Relaxed point defects in BiTb3O6 (Ia-3)

Each is one defect in a periodic cell, named by the atoms that it adds and removes. Nearby atoms may have rearranged, and its site needn't be the most stable one. Unless it was free, the lattice is the bulk crystal's, which may come from another functional.

O in place of one Tb atom (Bi8O49Tb23, charge -1), loosely relaxed in r2SCAN:
80
Lattice="0 0 -10.781 0 10.781 0 10.781 0 0" pbc="T T T"
Tb 5.443 2.697 -10.454
Tb 0 8.149 -10.457
O 9.01 9.335 -10.016
O 9.42 1.886 -9.656
O 6.883 4.165 -9.706
O 1.604 6.601 -9.649
O 3.634 1.406 -9.533
O 6.526 7.017 -9.529
O 4.315 9.294 -9.537
O 1.279 3.657 -9.427
O 1.41 9.499 -9.314
O 6.608 1.135 -9.236
O 9.493 6.545 -9.183
O 4.036 4.135 -9.033
Bi 8.071 8.186 -8.285
Bi 2.671 8.145 -8.162
Tb 5.045 0.028 -8.082
Bi 8.15 2.606 -8.059
Bi 2.704 2.725 -8.084
Tb 0.362 5.445 -8.111
Tb 5.767 5.414 -8.048
O 1.478 1.393 -7.073
O 9.568 4.286 -7.006
O 4.161 6.54 -6.972
O 6.651 9.744 -7.01
O 4.204 1.802 -6.775
O 1.798 4.128 -6.693
O 1.163 6.963 -6.69
O 9.888 9.435 -6.695
O 6.516 3.885 -6.624
O 6.961 6.669 -6.587
O 3.813 9.571 -6.559
O 9.065 1.486 -6.346
O 8.981 8.329 -6.159
Tb 10.763 2.696 -5.799
Tb 5.452 8.117 -5.777
Tb 8.167 10.436 -5.45
Tb 2.675 0.372 -5.429
Tb 8.12 5.115 -5.428
Tb 2.783 5.774 -5.415
Tb 5.439 2.765 -5.058
Tb 0.054 8.057 -5.025
O 6.953 1.279 -4.269
O 1.667 9.528 -4.256
O 1.147 1.61 -4.169
O 3.837 4.156 -4.25
O 9.71 3.818 -4.146
O 9.204 6.628 -4.141
O 4.302 7.014 -4.119
O 6.56 9.197 -4.131
O 4.084 1.175 -3.875
O 6.708 4.281 -3.798
O 1.323 6.506 -3.824
O 9.561 9.664 -3.773
Tb 5.741 0.015 -2.751
Bi 8.125 2.69 -2.759
Tb 0.368 0.023 -2.729
Bi 2.702 2.72 -2.73
Tb 5.091 5.429 -2.694
Tb 10.465 5.395 -2.692
Bi 2.718 8.119 -2.698
Bi 8.144 8.134 -2.696
O 9.553 1.16 -1.625
O 6.694 6.566 -1.596
O 4.079 9.68 -1.627
O 1.316 4.282 -1.527
O 6.53 1.641 -1.327
O 4.268 3.816 -1.266
O 9.689 6.958 -1.283
O 1.148 9.221 -1.327
O 1.631 1.312 -1.189
O 9.207 4.12 -1.176
O 6.911 9.582 -1.218
O 3.84 6.677 -1.112
Tb 5.425 8.15 -0.373
Tb 10.77 2.678 -0.35
Tb 8.122 0.381 -0.008
Tb 2.737 5.053 -0.016
Tb 8.099 5.732 -0.033
Tb 2.657 10.466 -0.007

O in place of one Tb atom (Bi8O49Tb23, charge -3), loosely relaxed in r2SCAN:
80
Lattice="0 0 -10.781 0 10.781 0 10.781 0 0" pbc="T T T"
Tb 8.108 0.389 -10.772
Tb 2.717 5.049 -10.758
Tb 8.118 5.771 -10.725
Tb 2.71 10.477 -10.748
O 8.68 9.033 -10.515
Tb 5.426 2.727 -10.414
Tb 0.033 8.151 -10.38
O 3.797 1.329 -9.618
O 9.394 1.944 -9.647
O 7.027 4.101 -9.619
O 1.575 6.615 -9.648
O 6.459 6.903 -9.56
O 1.159 3.796 -9.468
O 4.358 9.253 -9.53
O 9.497 9.753 -9.437
O 6.639 1.093 -9.209
O 4.169 4.322 -9.237
O 1.509 9.486 -9.232
O 9.496 6.584 -9.092
Bi 2.741 8.074 -8.168
Tb 5.053 0.024 -8.075
Tb 0.349 5.411 -8.067
Tb 5.761 5.388 -8.089
Bi 8.128 2.578 -8.035
Bi 2.686 2.704 -7.999
Bi 8.075 8.193 -8.036
O 9.505 4.25 -7
O 1.429 1.298 -6.889
O 4.227 6.464 -6.855
O 6.622 9.705 -6.923
O 1.194 7.04 -6.688
O 4.322 1.593 -6.63
O 6.492 3.913 -6.57
O 7.077 6.754 -6.588
O 1.593 4.189 -6.508
O 9.362 8.837 -6.451
O 3.79 9.477 -6.534
O 9.074 1.403 -6.287
Tb 0.002 2.65 -5.758
Tb 5.411 8.092 -5.717
Tb 2.693 0.34 -5.402
Tb 8.11 5.075 -5.405
Tb 2.727 5.753 -5.383
Tb 8.132 10.433 -5.393
Tb 5.415 2.73 -5.032
Tb 0.007 8.076 -5.032
O 6.923 1.269 -4.217
O 3.83 4.153 -4.226
O 9.17 6.687 -4.179
O 1.626 9.501 -4.215
O 1.129 1.604 -4.079
O 9.655 3.828 -4.131
O 6.573 9.157 -4.08
O 4.27 7.036 -4.049
O 4.064 1.173 -3.788
O 6.705 4.288 -3.761
O 1.276 6.502 -3.821
O 9.558 9.683 -3.771
Tb 0.362 0.025 -2.673
Tb 5.713 0.019 -2.717
Bi 2.686 2.713 -2.689
Bi 8.111 2.702 -2.712
Tb 5.082 5.42 -2.667
Tb 10.449 5.392 -2.688
Bi 2.671 8.093 -2.642
Bi 8.152 8.153 -2.612
O 9.532 1.151 -1.598
O 1.294 4.284 -1.572
O 6.731 6.565 -1.607
O 4.036 9.653 -1.63
O 6.54 1.634 -1.285
O 4.285 3.803 -1.288
O 1.115 9.23 -1.26
O 9.172 4.128 -1.173
O 9.744 6.912 -1.248
O 6.83 9.592 -1.239
O 1.61 1.317 -1.12
O 3.84 6.674 -1.095
Tb 10.767 2.732 -0.317
Tb 5.433 8.112 -0.337

O in place of one Tb atom (Bi8O49Tb23, charge -5), loosely relaxed in r2SCAN:
80
Lattice="0 0 -10.781 0 10.781 0 10.781 0 0" pbc="T T T"
Tb 2.755 5.034 -10.76
Tb 2.695 10.449 -10.754
Tb 8.123 5.746 -10.72
Tb 8.169 0.338 -10.605
Tb 0.087 8.028 -10.483
Tb 5.451 2.774 -10.437
O 9.103 9.182 -10.291
O 9.418 2.046 -9.678
O 6.991 4.147 -9.683
O 3.703 1.324 -9.622
O 1.672 6.573 -9.621
O 6.503 6.953 -9.584
O 1.206 3.756 -9.484
O 4.323 9.236 -9.539
O 6.457 1.2 -9.288
O 1.418 9.468 -9.294
O 4.194 4.329 -9.235
O 9.587 6.506 -9.218
Bi 8.208 8.586 -8.232
O 8.451 10.764 -8.232
Tb 5.038 0.003 -8.083
Tb 0.339 5.378 -8.082
Tb 5.859 5.4 -8.081
Bi 2.699 8.083 -8.136
Bi 8.176 2.186 -7.961
Bi 2.725 2.71 -8.021
O 9.568 4.255 -6.953
O 1.442 1.317 -6.89
O 4.188 6.479 -6.944
O 6.496 9.624 -6.869
O 1.187 7.011 -6.681
O 4.336 1.546 -6.618
O 6.489 3.85 -6.572
O 1.651 4.205 -6.519
O 6.995 6.652 -6.48
O 9.441 8.811 -6.491
O 3.729 9.467 -6.535
O 9.133 1.498 -5.986
Tb 0.068 2.728 -5.707
Tb 5.456 8.028 -5.733
Tb 8.158 10.408 -5.511
Tb 2.702 0.338 -5.413
Tb 8.113 5.037 -5.445
Tb 2.759 5.75 -5.41
Tb 5.442 2.691 -5.04
Tb 0 8.049 -5.032
O 6.898 1.192 -4.254
O 3.842 4.119 -4.25
O 1.612 9.499 -4.26
O 9.163 6.69 -4.16
O 1.168 1.601 -4.052
O 9.729 3.861 -4.109
O 4.304 6.967 -4.079
O 6.597 9.115 -4.039
O 4.079 1.136 -3.753
O 1.316 6.497 -3.821
O 9.559 9.678 -3.817
O 6.735 4.202 -3.73
Tb 0.358 -0.001 -2.691
Tb 5.771 0.003 -2.684
Bi 8.166 2.615 -2.742
Bi 2.72 2.684 -2.695
Tb 5.121 5.395 -2.696
Tb 10.467 5.381 -2.705
Bi 2.727 8.108 -2.704
Bi 8.179 8.165 -2.603
O 1.31 4.283 -1.569
O 6.733 6.578 -1.642
O 4.076 9.652 -1.625
O 9.571 1.095 -1.547
O 6.586 1.672 -1.333
O 4.292 3.821 -1.319
O 9.75 6.889 -1.297
O 1.18 9.175 -1.346
O 9.173 4.096 -1.225
O 1.625 1.284 -1.149
O 3.831 6.67 -1.147
O 6.874 9.601 -1.115
Tb 0.006 2.732 -0.357
Tb 5.435 8.094 -0.339

O in place of one Tb atom (Bi8O49Tb23, charge -2, atomic moments summing to 0.9 μB), loosely relaxed in r2SCAN:
80
Lattice="0 0 -10.781 0 10.781 0 10.781 0 0" pbc="T T T"
Tb 8.097 0.393 -10.762
Tb 2.724 5.057 -10.764
Tb 8.139 5.782 -10.74
Tb 2.717 10.479 -10.748
O 8.694 9.054 -10.514
Tb 5.406 2.739 -10.412
Tb 0.036 8.165 -10.371
O 3.82 1.336 -9.611
O 9.369 1.992 -9.626
O 7.078 4.074 -9.559
O 1.577 6.615 -9.646
O 6.452 6.861 -9.572
O 1.171 3.794 -9.462
O 4.376 9.262 -9.53
O 9.471 9.736 -9.389
O 4.187 4.322 -9.243
O 1.518 9.489 -9.229
O 6.676 1.181 -9.112
O 9.498 6.585 -9.097
Bi 2.746 8.076 -8.167
Tb 5.051 0.018 -8.054
Bi 8.115 2.649 -8.05
Tb 0.354 5.421 -8.079
Tb 5.761 5.4 -8.08
Bi 2.687 2.705 -7.996
Bi 8.077 8.185 -8.031
O 9.477 4.22 -7.05
O 1.418 1.29 -6.904
O 6.616 9.686 -6.923
O 4.224 6.439 -6.846
O 6.585 3.795 -6.654
O 1.194 7.041 -6.693
O 4.313 1.589 -6.624
O 7.061 6.718 -6.573
O 1.55 4.178 -6.495
O 3.791 9.477 -6.531
O 8.984 1.447 -6.397
O 9.348 8.839 -6.45
Tb 0.004 2.636 -5.78
Tb 5.402 8.08 -5.708
Tb 2.684 0.335 -5.4
Tb 8.133 5.076 -5.383
Tb 2.713 5.746 -5.377
Tb 8.107 10.431 -5.404
Tb 5.414 2.702 -5.031
Tb 0.01 8.087 -5.036
O 6.932 1.265 -4.205
O 3.842 4.145 -4.246
O 9.174 6.687 -4.18
O 1.623 9.504 -4.206
O 1.11 1.597 -4.092
O 9.659 3.817 -4.144
O 6.575 9.164 -4.085
O 4.256 7.031 -4.048
O 4.068 1.181 -3.789
O 6.704 4.284 -3.808
O 1.268 6.506 -3.821
O 9.551 9.713 -3.788
Tb 0.356 0.023 -2.664
Tb 5.71 0.013 -2.708
Bi 2.68 2.716 -2.702
Bi 8.113 2.704 -2.699
Tb 5.083 5.422 -2.681
Tb 10.45 5.396 -2.689
Bi 2.667 8.092 -2.638
Bi 8.158 8.158 -2.615
O 9.524 1.157 -1.561
O 1.285 4.283 -1.559
O 6.742 6.564 -1.623
O 4.043 9.645 -1.627
O 6.546 1.628 -1.255
O 4.284 3.797 -1.298
O 1.119 9.24 -1.251
O 9.171 4.128 -1.172
O 9.741 6.916 -1.246
O 6.835 9.595 -1.228
O 1.618 1.327 -1.123
O 3.846 6.666 -1.105
Tb 0.004 2.748 -0.313
Tb 5.431 8.104 -0.34

O in place of one Tb atom (Bi8O49Tb23, charge -4, atomic moments summing to 0.8 μB), loosely relaxed in r2SCAN:
80
Lattice="0 0 -10.781 0 10.781 0 10.781 0 0" pbc="T T T"
Tb 2.758 5.03 -10.762
Tb 2.706 10.449 -10.764
Tb 8.119 5.728 -10.746
Tb 8.172 0.351 -10.613
Tb 0.082 8.056 -10.472
Tb 5.452 2.737 -10.417
O 9.127 9.235 -10.127
O 3.741 1.315 -9.631
O 9.456 1.982 -9.639
O 7.034 4.106 -9.631
O 1.646 6.577 -9.627
O 6.503 6.923 -9.595
O 1.198 3.768 -9.485
O 4.327 9.216 -9.539
O 1.434 9.476 -9.295
O 6.511 1.15 -9.241
O 4.203 4.314 -9.236
O 9.544 6.527 -9.187
Bi 8.177 8.364 -8.216
O 8.32 10.777 -8.167
Tb 0.347 5.384 -8.09
Tb 5.837 5.397 -8.08
Bi 2.701 8.085 -8.147
Tb 5.015 10.774 -8.077
Bi 8.183 2.456 -7.965
Bi 2.711 2.698 -8.018
O 9.531 4.235 -6.998
O 1.44 1.304 -6.88
O 4.192 6.471 -6.935
O 6.512 9.625 -6.906
O 1.179 7.002 -6.688
O 4.331 1.56 -6.622
O 6.508 3.855 -6.579
O 9.459 8.852 -6.554
O 1.63 4.197 -6.531
O 7.024 6.673 -6.519
O 3.741 9.468 -6.531
O 9.108 1.533 -6.067
Tb 0.072 2.707 -5.703
Tb 5.447 8.041 -5.742
Tb 8.155 10.432 -5.543
Tb 2.706 0.334 -5.402
Tb 8.115 5.054 -5.421
Tb 2.749 5.747 -5.408
Tb 0 8.067 -5.056
Tb 5.439 2.689 -5.034
O 3.833 4.114 -4.25
O 1.611 9.498 -4.259
O 6.916 1.203 -4.249
O 9.182 6.693 -4.185
O 9.728 3.873 -4.119
O 4.304 6.965 -4.09
O 6.585 9.124 -4.06
O 1.169 1.6 -4.048
O 4.093 1.135 -3.755
O 6.732 4.22 -3.752
O 1.311 6.515 -3.822
O 9.552 9.691 -3.841
Tb 5.78 0.002 -2.685
Bi 8.161 2.617 -2.733
Bi 2.726 2.68 -2.684
Tb 5.11 5.39 -2.697
Tb 10.474 5.392 -2.699
Bi 2.725 8.106 -2.711
Tb 0.353 10.778 -2.695
Bi 8.159 8.167 -2.643
O 9.561 1.1 -1.556
O 1.315 4.28 -1.571
O 6.731 6.564 -1.645
O 4.094 9.649 -1.622
O 6.595 1.658 -1.313
O 4.313 3.807 -1.297
O 9.728 6.906 -1.279
O 1.175 9.176 -1.344
O 9.183 4.095 -1.213
O 1.62 1.282 -1.142
O 3.831 6.665 -1.146
O 6.917 9.578 -1.125
Tb 5.434 8.09 -0.353
Tb 0.013 2.721 -0.347

O in place of one Bi atom (Bi7O49Tb24, charge -1), loosely relaxed in r2SCAN:
80
Lattice="0 0 -10.781 0 10.781 0 10.781 0 0" pbc="T T T"
Tb 8.073 5.683 -10.769
Tb 2.656 4.999 -10.745
Tb 10.724 8.055 -10.468
Tb 5.334 2.641 -10.414
O 3.962 1.078 -9.787
O 0.897 4.055 -9.731
O 6.986 4.094 -9.661
O 9.799 1.387 -9.635
O 1.734 6.793 -9.562
O 9.17 9.399 -9.639
O 4.229 4.394 -9.518
O 6.583 7.04 -9.518
O 4.09 8.993 -9.476
O 6.738 1.107 -9.179
O 9.547 6.498 -9.249
O 1.329 9.527 -9.074
Bi 8.182 2.73 -8.179
Tb 5.039 0.026 -8.133
Tb 0.359 5.331 -8.084
Bi 8.061 7.977 -8.086
Bi 2.66 8.118 -8.144
Tb 5.578 5.194 -8.005
Tb 10.441 10.773 -8.011
O 4.027 6.808 -7.295
O 9.483 4.284 -7.018
O 6.628 9.545 -7.042
O 1.125 1.002 -6.761
O 1.276 7.186 -6.794
O 6.801 3.569 -6.731
O 3.557 9.424 -6.705
O 9.102 1.271 -6.59
O 9.607 9.203 -6.625
O 6.852 6.599 -6.483
O 4.519 1.181 -6.428
O 1.3 4.298 -6.359
O 4.36 4.387 -6.417
Tb 0.006 2.714 -5.762
Tb 5.365 8.082 -5.799
Tb 2.813 5.579 -5.579
Tb 2.684 0.383 -5.469
Tb 8.06 4.996 -5.429
Tb 8.004 10.456 -5.433
Tb 5.254 2.841 -5.238
Tb 0.001 8.111 -5.08
O 9.226 6.632 -4.329
O 1.56 9.555 -4.271
O 7.005 1.263 -4.17
O 4.251 6.925 -4.164
O 6.427 9.212 -4.159
O 9.562 3.747 -4.125
O 1.238 1.74 -4.004
O 3.504 4.033 -3.984
O 6.566 4.274 -3.855
O 1.274 6.595 -3.777
O 9.456 9.603 -3.801
O 3.99 1.267 -3.591
Tb 10.426 5.361 -2.793
Bi 2.678 8.032 -2.789
Bi 8.038 8.033 -2.754
Tb 5.714 0.009 -2.662
Bi 2.659 2.655 -2.673
Bi 7.982 2.679 -2.721
Tb 4.981 5.36 -2.709
Tb 0.306 10.753 -2.729
O 1.329 4.085 -1.811
O 9.472 1.13 -1.678
O 6.607 6.45 -1.579
O 4.141 9.623 -1.52
O 4.083 3.572 -1.358
O 9.621 7.004 -1.354
O 1.711 1.324 -1.258
O 1.075 9.243 -1.277
O 6.523 1.536 -1.244
O 9.265 4.152 -1.153
O 3.728 6.615 -1.217
O 6.995 9.431 -1.179
Tb 10.748 2.694 -0.367
Tb 5.37 7.987 -0.355
Tb 8.112 0.291 -0.007
Tb 2.725 10.425 -0.024

O in place of one Bi atom (Bi7O49Tb24, charge -3), loosely relaxed in r2SCAN:
80
Lattice="0 0 -10.781 0 10.781 0 10.781 0 0" pbc="T T T"
Tb 8.097 0.34 -10.75
Tb 2.731 5.031 -10.733
Tb 8.206 5.68 -10.707
Tb 2.76 10.449 -10.742
Tb 5.36 2.714 -10.398
Tb 0.05 8.061 -10.389
O 10.611 4.412 -9.868
O 3.987 1.16 -9.796
O 9.228 9.493 -9.685
O 7.067 4.101 -9.618
O 1.627 6.641 -9.596
O 9.686 1.531 -9.51
O 6.574 6.923 -9.517
O 4.305 9.121 -9.485
O 1.134 3.754 -9.439
O 4.235 4.397 -9.332
O 1.322 9.614 -9.171
O 6.738 1.149 -9.134
O 9.488 6.67 -9.028
Tb 5.029 0.081 -8.079
Bi 8.16 2.707 -8.098
Tb 5.737 5.351 -8.098
Bi 2.757 8.068 -8.064
Bi 8.066 8.137 -8.115
Tb 10.491 10.776 -8.049
Tb 0.377 5.388 -7.943
O 9.501 4.266 -6.93
O 4.167 6.508 -6.934
O 6.617 9.694 -6.894
O 1.174 0.961 -6.805
O 6.571 3.792 -6.655
O 9.621 9.158 -6.664
O 1.196 7.082 -6.618
O 9.146 1.264 -6.535
O 4.375 1.449 -6.545
O 7.035 6.7 -6.512
O 3.786 9.448 -6.507
O 1.47 4.238 -6.318
Tb 0.093 2.663 -5.752
Tb 5.416 8.086 -5.712
Tb 2.729 0.363 -5.439
Tb 8.109 5.049 -5.388
Tb 2.716 5.71 -5.367
Tb 8.072 10.442 -5.392
Tb 5.373 2.657 -5.083
Tb 0.023 8.109 -5.029
O 6.919 1.217 -4.278
O 3.852 4.124 -4.225
O 9.211 6.677 -4.228
O 1.631 9.489 -4.209
O 1.151 1.593 -4.054
O 9.672 3.789 -4.123
O 4.317 6.986 -4.056
O 6.568 9.135 -4.037
O 6.724 4.235 -3.771
O 1.292 6.533 -3.773
O 9.524 9.656 -3.79
O 4.114 1.137 -3.707
Bi 8.111 2.667 -2.755
Tb 5.74 0.004 -2.657
Bi 2.713 2.681 -2.68
Tb 5.102 5.364 -2.673
Tb 10.463 5.354 -2.694
Bi 2.717 8.071 -2.673
Tb 0.384 10.759 -2.68
Bi 8.123 8.083 -2.64
O 9.522 1.077 -1.573
O 1.275 4.216 -1.583
O 6.752 6.49 -1.559
O 4.14 9.599 -1.575
O 6.561 1.594 -1.271
O 4.282 3.782 -1.302
O 9.087 4.061 -1.274
O 1.151 9.153 -1.266
O 9.719 6.924 -1.22
O 1.628 1.241 -1.142
O 3.837 6.632 -1.115
O 6.991 9.483 -1.091
Tb 10.743 2.635 -0.386
Tb 5.419 8.035 -0.313

O in place of one Bi atom (Bi7O49Tb24, charge -2, atomic moments summing to 0.9 μB), loosely relaxed in r2SCAN:
80
Lattice="0 0 -10.781 0 10.781 0 10.781 0 0" pbc="T T T"
Tb 8.068 5.686 -10.772
Tb 2.669 4.995 -10.747
Tb 10.73 8.038 -10.47
Tb 5.327 2.671 -10.416
O 3.973 1.07 -9.833
O 0.9 4.048 -9.702
O 6.977 4.106 -9.657
O 9.181 9.398 -9.664
O 9.781 1.389 -9.632
O 1.736 6.787 -9.55
O 6.565 7.031 -9.521
O 4.087 8.992 -9.473
O 4.191 4.364 -9.447
O 6.747 1.117 -9.175
O 9.537 6.495 -9.233
O 1.326 9.519 -9.076
Tb 5.032 0.042 -8.152
Bi 8.19 2.732 -8.18
Tb 0.367 5.319 -8.066
Bi 8.052 7.985 -8.096
Bi 2.662 8.12 -8.134
Tb 5.582 5.194 -8.004
Tb 10.438 10.773 -8.026
O 4.031 6.811 -7.294
O 9.49 4.288 -7.006
O 6.619 9.563 -7.037
O 1.128 1.001 -6.803
O 1.276 7.185 -6.789
O 6.812 3.564 -6.73
O 3.573 9.429 -6.701
O 9.101 1.266 -6.599
O 9.607 9.189 -6.642
O 4.469 1.238 -6.504
O 6.876 6.612 -6.493
O 1.319 4.279 -6.356
O 4.4 4.423 -6.394
Tb 0.019 2.69 -5.758
Tb 5.37 8.08 -5.797
Tb 2.826 5.571 -5.555
Tb 2.679 0.386 -5.471
Tb 8.064 4.993 -5.42
Tb 8.014 10.451 -5.434
Tb 5.246 2.834 -5.234
Tb 0.002 8.11 -5.075
O 9.212 6.643 -4.322
O 1.568 9.534 -4.27
O 7.01 1.256 -4.193
O 4.251 6.953 -4.171
O 6.448 9.2 -4.157
O 9.574 3.753 -4.123
O 1.178 1.659 -4.041
O 3.551 4.064 -3.99
O 6.579 4.279 -3.857
O 1.265 6.587 -3.794
O 9.461 9.606 -3.815
O 4.06 1.2 -3.709
Tb 10.437 5.35 -2.775
Bi 2.668 8.038 -2.783
Bi 8.041 8.037 -2.752
Tb 5.71 0.019 -2.684
Bi 7.986 2.679 -2.721
Tb 4.984 5.356 -2.708
Tb 0.304 10.767 -2.721
Bi 2.69 2.64 -2.649
O 9.44 1.126 -1.685
O 1.301 4.148 -1.743
O 6.623 6.473 -1.584
O 4.125 9.63 -1.539
O 6.518 1.543 -1.254
O 4.186 3.693 -1.317
O 9.622 6.983 -1.339
O 1.08 9.182 -1.291
O 1.562 1.241 -1.157
O 9.221 4.139 -1.16
O 3.742 6.633 -1.196
O 6.988 9.435 -1.168
Tb 10.753 2.7 -0.355
Tb 5.366 8.002 -0.361
Tb 8.102 0.297 -0.014
Tb 2.697 10.426 -0.033

Tb in place of one O atom (Bi8O47Tb25, charge +1), loosely relaxed in r2SCAN:
80
Lattice="0 0 -10.781 0 10.781 0 10.781 0 0" pbc="T T T"
Tb 8.066 0.329 -10.763
Tb 2.699 5.066 -10.731
Tb 0.015 8.061 -10.437
O 4.011 1.314 -9.714
O 6.912 4.186 -9.72
O 1.627 6.692 -9.595
O 4.192 9.105 -9.559
O 9.15 9.474 -9.624
O 9.524 1.612 -9.501
O 1.055 3.906 -9.534
O 6.618 7.139 -9.532
O 4.2 4.374 -9.211
O 9.546 6.482 -9.22
O 1.241 9.58 -9.196
O 6.555 1.304 -9.017
Bi 2.1 2.069 -8.481
Tb 5.766 5.66 -8.154
Bi 8.204 2.744 -8.1
Bi 2.607 8.061 -8.056
Tb 5.149 10.437 -8.14
Tb 10.436 10.771 -8.119
Tb 4.883 2.669 -8.005
Tb 0.355 5.362 -8.019
Bi 8.233 8.042 -8.039
O 4.109 6.569 -6.986
O 6.753 9.538 -7
O 9.457 4.305 -6.919
O 1.124 0.937 -6.726
O 6.267 3.784 -6.693
O 1.131 7.002 -6.655
O 9.116 1.334 -6.597
O 9.696 9.225 -6.649
O 6.958 6.635 -6.485
O 3.886 9.528 -6.503
O 1.453 4.138 -6.41
Tb 0.007 2.699 -5.667
Tb 5.394 8.067 -5.669
Tb 2.684 5.675 -5.409
Tb 8.101 10.459 -5.408
Tb 2.717 0.303 -5.349
Tb 8.084 5.087 -5.337
Tb 0.026 8.101 -5.034
Tb 5.445 2.71 -4.8
O 9.19 6.682 -4.256
O 7.044 1.258 -4.198
O 3.838 4.154 -4.22
O 1.627 9.499 -4.222
O 9.658 3.814 -4.08
O 4.234 7.022 -4.09
O 6.572 9.18 -4.112
O 1.122 1.597 -4.045
O 4.142 1.154 -3.799
O 1.288 6.513 -3.809
O 9.52 9.667 -3.817
O 6.72 4.246 -3.72
Bi 2.624 2.716 -2.712
Bi 8.22 2.669 -2.696
Tb 10.483 5.392 -2.687
Tb 5.043 5.461 -2.705
Bi 2.68 8.068 -2.672
Bi 8.132 8.109 -2.692
Tb 5.747 10.733 -2.713
Tb 0.349 10.761 -2.675
O 1.279 4.234 -1.572
O 6.694 6.556 -1.612
O 4.103 9.646 -1.614
O 9.519 1.066 -1.516
O 6.602 1.544 -1.321
O 4.223 3.869 -1.339
O 9.684 6.975 -1.297
O 1.627 1.288 -1.179
O 1.138 9.205 -1.248
O 9.202 4.088 -1.125
O 3.807 6.662 -1.128
O 6.978 9.522 -1.138
Tb 5.391 8.093 -0.394
Tb 0.027 2.662 -0.306
Tb 5.509 2.818 -0.005
Tb 8.126 5.748 -0.03
Tb 2.665 10.447 0.001

Tb in place of one O atom (Bi8O47Tb25, charge +3), loosely relaxed in r2SCAN:
80
Lattice="0 0 -10.781 0 10.781 0 10.781 0 0" pbc="T T T"
Tb 8.099 0.307 -10.769
Tb 2.674 5.074 -10.717
Tb 10.78 8.084 -10.457
O 6.745 4.112 -9.692
O 4.086 1.213 -9.644
O 1.04 3.982 -9.559
O 1.648 6.765 -9.558
O 9.166 9.471 -9.594
O 9.692 1.6 -9.478
O 6.601 7.125 -9.52
O 4.165 8.995 -9.548
O 9.518 6.464 -9.256
O 1.261 9.715 -9.239
O 6.714 1.198 -9.064
O 4.102 4.181 -9.102
Tb 5.144 10.38 -8.272
Bi 8.395 2.736 -8.151
Tb 5.273 2.684 -8.116
Tb 0.308 5.411 -8.071
Tb 5.694 5.705 -8.14
Tb 10.463 10.736 -8.078
Bi 2.289 2.374 -8.044
Bi 8.225 8.035 -8.038
Bi 2.54 8.137 -8.025
O 4.045 6.652 -7.037
O 6.765 9.542 -7.047
O 9.482 4.295 -6.9
O 1.191 0.942 -6.731
O 9.145 1.355 -6.602
O 6.278 3.8 -6.614
O 1.546 3.981 -6.593
O 1.094 6.94 -6.636
O 9.708 9.218 -6.644
O 6.902 6.623 -6.497
O 3.959 9.711 -6.525
Tb 5.382 8.115 -5.692
Tb 10.755 2.687 -5.635
Tb 2.682 5.697 -5.427
Tb 8.099 10.441 -5.408
Tb 8.054 5.083 -5.331
Tb 2.66 0.251 -5.249
Tb 10.776 8.067 -5.021
Tb 5.424 2.787 -4.767
O 7.006 1.264 -4.276
O 3.78 4.172 -4.209
O 9.158 6.675 -4.246
O 1.595 9.462 -4.202
O 9.657 3.833 -4.09
O 4.194 7.017 -4.147
O 6.572 9.183 -4.145
O 1.079 1.58 -4.028
O 4.134 1.169 -3.834
O 1.274 6.48 -3.827
O 9.504 9.663 -3.803
O 6.687 4.235 -3.687
Tb 5.746 10.722 -2.753
Bi 8.226 2.639 -2.71
Bi 2.589 2.739 -2.71
Tb 10.451 5.408 -2.681
Tb 5.011 5.484 -2.708
Bi 2.654 8.04 -2.659
Bi 8.12 8.098 -2.681
Tb 0.316 10.751 -2.642
O 1.282 4.273 -1.581
O 6.672 6.545 -1.607
O 4.105 9.633 -1.631
O 9.532 1.1 -1.509
O 6.611 1.529 -1.374
O 4.18 3.872 -1.347
O 9.64 6.978 -1.277
O 1.145 9.199 -1.25
O 1.642 1.314 -1.116
O 9.168 4.069 -1.129
O 3.798 6.652 -1.126
O 6.977 9.53 -1.132
Tb 5.397 8.075 -0.416
Tb 0.05 2.727 -0.323
Tb 5.41 2.708 -0.108
Tb 8.069 5.704 -0.027
Tb 2.705 10.462 -0.031
